Relaxed structures: Ni(001) on MgAl2O4(001) (spinel structure)

The metal film is strained to fit the substrate, and the learned potential PET-MAD placed it. DFT then relaxed the substrate's upper half and the film's two nearest planes, with the rest of the film rigid.

The substrate's slab alone (16 Al, 8 Mg and 32 O atoms), relaxed in r2SCAN+rVV10:
56
Lattice="5.7061 5.7061 0 -5.7061 5.7061 0 0 0 24.4578" pbc="T T F"
O 0 2.95 5.5
O 0.004 5.427 5.535
O -0.007 8.838 5.535
O -0.004 11.315 5.502
Mg -1.418 1.421 5.718
Mg 1.419 1.432 5.716
O -2.769 3.023 5.719
O 2.767 3.025 5.738
O -2.94 5.535 5.719
O 2.936 5.534 5.738
Al -1.378 4.291 5.783
Al 1.39 4.299 5.802
Al -1.391 9.967 5.802
Al 1.378 9.973 5.784
Mg -0.001 7.133 6.464
O -4.114 4.265 7.608
O -1.593 4.294 7.608
O 1.6 4.295 7.634
O 4.105 4.264 7.634
Al -2.826 5.7 7.714
O -4.065 7.128 7.731
O 4.064 7.136 7.731
Al 2.826 8.565 7.715
Al 2.828 5.705 7.757
O -1.541 7.128 7.762
O 1.539 7.137 7.762
Al -2.83 8.56 7.757
Mg 0 4.28 8.686
Mg 0 9.986 8.686
Al -1.424 1.452 9.616
O -2.848 5.819 9.613
O 2.85 5.922 9.643
Al -4.28 7.108 9.617
O -2.849 8.345 9.644
O 2.849 8.446 9.612
O 0.015 0.173 9.741
O -0.015 2.679 9.74
Al -1.42 7.106 9.66
Al 1.422 7.16 9.658
O -0.014 5.872 9.767
O 0.015 8.394 9.767
Mg -2.852 4.28 10.908
O -1.254 1.345 11.636
O 1.255 1.511 11.635
Al -0.019 2.888 11.571
Al -0.008 5.656 11.59
Al 0.015 8.608 11.591
Al 0.02 11.376 11.572
Mg 2.849 2.861 11.658
Mg 2.861 5.698 11.657
O 1.258 7.046 11.654
O -1.254 7.22 11.655
O -1.147 4.276 11.838
O 1.148 9.991 11.84
O 1.33 4.278 11.869
O -1.328 9.99 11.871

The strained film alone (40 Ni atoms), relaxed in r2SCAN+rVV10:
40
Lattice="5.7061 5.7061 0 -5.7061 5.7061 0 0 0 24.4578" pbc="T T F"
Ni 1.14 2.155 14.166
Ni -1.142 3.296 14.166
Ni -3.425 4.438 14.166
Ni 2.281 4.438 14.166
Ni -0.001 5.579 14.166
Ni -2.283 6.72 14.166
Ni 3.423 6.72 14.166
Ni 1.14 7.861 14.166
Ni -1.142 9.002 14.166
Ni -0.001 11.285 14.166
Ni -0.572 1.584 15.739
Ni 0.569 3.867 15.739
Ni -1.713 5.008 15.739
Ni 3.993 5.008 15.739
Ni -3.995 6.149 15.739
Ni 1.711 6.149 15.739
Ni -0.572 7.29 15.739
Ni -2.854 8.432 15.739
Ni 2.852 8.431 15.739
Ni 0.569 9.573 15.739
Ni 1.138 2.153 17.424
Ni -1.144 3.294 17.424
Ni -3.426 4.436 17.424
Ni 2.28 4.436 17.424
Ni -0.003 5.577 17.424
Ni -2.285 6.718 17.424
Ni 3.421 6.718 17.424
Ni 1.138 7.859 17.424
Ni -1.144 9.001 17.424
Ni -0.003 11.283 17.424
Ni -0.573 1.583 19.158
Ni 0.568 3.865 19.158
Ni -1.715 5.006 19.158
Ni 3.992 5.006 19.158
Ni -3.997 6.148 19.158
Ni 1.709 6.147 19.158
Ni -0.573 7.289 19.158
Ni -2.856 8.43 19.158
Ni 2.85 8.43 19.158
Ni 0.568 9.571 19.158
